Relaxed crystal structures

ErPdSb (F-43m), relaxed in r2SCAN+rVV10:
{"group": "F-43m", "cell": {"a": 6.49}, "sites": [["Er", "4a", 0, 0, 0], ["Pd", "4c", 0.25, 0.25, 0.25], ["Sb", "4b", 0.5, 0.5, 0.5]]}

ScP5 (P21/m), relaxed in r2SCAN+rVV10:
{"group": "P2_1/m", "cell": {"a": 4.801, "b": 9.149, "c": 5.195, "beta": 103.31}, "sites": [["Sc", "2e", -0.004, 0.25, 0.347], ["P", "2e", 0.2605, 0.25, 0.8848], ["P", "4f", 0.2767, 0.5279, 0.4045], ["P", "4f", 0.3815, 0.5951, 0.0388]]}

LuAsP4 (P21/m), relaxed in r2SCAN+rVV10:
{"group": "P2_1/m", "cell": {"a": 4.926, "b": 9.391, "c": 5.322, "beta": 102.22}, "sites": [["Lu", "2e", 0.0151, 0.25, 0.1561], ["As", "2e", 0.7474, 0.25, 0.6133], ["P", "4f", 0.2837, 0.026, 0.9054], ["P", "4f", 0.3811, 0.0904, 0.5443]]}

YP5 (P21/m), relaxed in r2SCAN+rVV10:
{"group": "P2_1/m", "cell": {"a": 4.938, "b": 9.399, "c": 5.351, "beta": 102.48}, "sites": [["Y", "2e", 0.0048, 0.25, 0.3485], ["P", "2e", 0.2789, 0.25, 0.8952], ["P", "4f", 0.2867, 0.5295, 0.4032], ["P", "4f", 0.3836, 0.592, 0.0443]]}

ScPtSb (F-43m), relaxed in r2SCAN+rVV10:
{"group": "F-43m", "cell": {"a": 6.33}, "sites": [["Sc", "4a", 0, 0, 0], ["Pt", "4c", 0.25, 0.25, 0.25], ["Sb", "4b", 0.5, 0.5, 0.5]]}

ScPdSb (F-43m), relaxed in r2SCAN+rVV10:
{"group": "F-43m", "cell": {"a": 6.319}, "sites": [["Sc", "4a", 0, 0, 0], ["Pd", "4c", 0.25, 0.25, 0.25], ["Sb", "4b", 0.5, 0.5, 0.5]]}

LaN2 (C2/c), relaxed in r2SCAN+rVV10:
{"group": "C2/c", "cell": {"a": 6.716, "b": 4.103, "c": 6.477, "beta": 103.46}, "sites": [["La", "4e", 0, 0.206, 0.25], ["N", "8f", 0.1983, 0.3682, 0.9472]]}

La3PN5 (I4/mcm), relaxed in r2SCAN+rVV10:
{"group": "I4/mcm", "cell": {"a": 6.848, "c": 10.974}, "sites": [["La", "4a", 0, 0, 0.25], ["La", "8h", 0.181, 0.681, 0], ["P", "4b", 0, 0.5, 0.25], ["N", "4c", 0, 0, 0], ["N", "16l", 0.133, 0.633, 0.3434]]}

La3PN5 (P3m1), relaxed in r2SCAN+rVV10:
{"group": "P3m1", "cell": {"a": 7.676, "c": 5.417}, "sites": [["La", "3d", 0.1833, -0.1833, 0.25], ["La", "3d", -0.1828, 0.1828, 0.7478], ["P", "1b", "1/3", "2/3", 0.7042], ["P", "1c", "2/3", "1/3", 0.1991], ["N", "1a", 0, 0, 0.1594], ["N", "1a", 0, 0, 0.4488], ["N", "1b", "1/3", "2/3", 1.0014], ["N", "1c", "2/3", "1/3", 0.5059], ["N", "3d", 0.4494, -0.4494, 0.5858], ["N", "3d", 0.5523, -0.5523, 0.0784]]}

La3PN5 (P-1), relaxed in r2SCAN+rVV10:
{"group": "P-1", "cell": {"a": 7.162, "b": 7.272, "c": 7.113, "alpha": 58.23, "beta": 66.03, "gamma": 93.88}, "sites": [["La", "2i", 0.1211, 0.659, 0.0807], ["La", "2i", 0.3175, 0.1679, -0.0138], ["La", "2i", 0.7182, 0.8055, 0.5353], ["P", "2i", 0.7099, 0.2605, 0.5043], ["N", "2i", 0.724, 0.3713, 0.6536], ["N", "2i", 0.4916, 0.0116, 0.7272], ["N", "2i", 0.9336, 0.207, 0.39], ["N", "2i", 0.6885, 0.4446, 0.248], ["N", "2i", -0.0514, 0.9332, 0.1339]]}
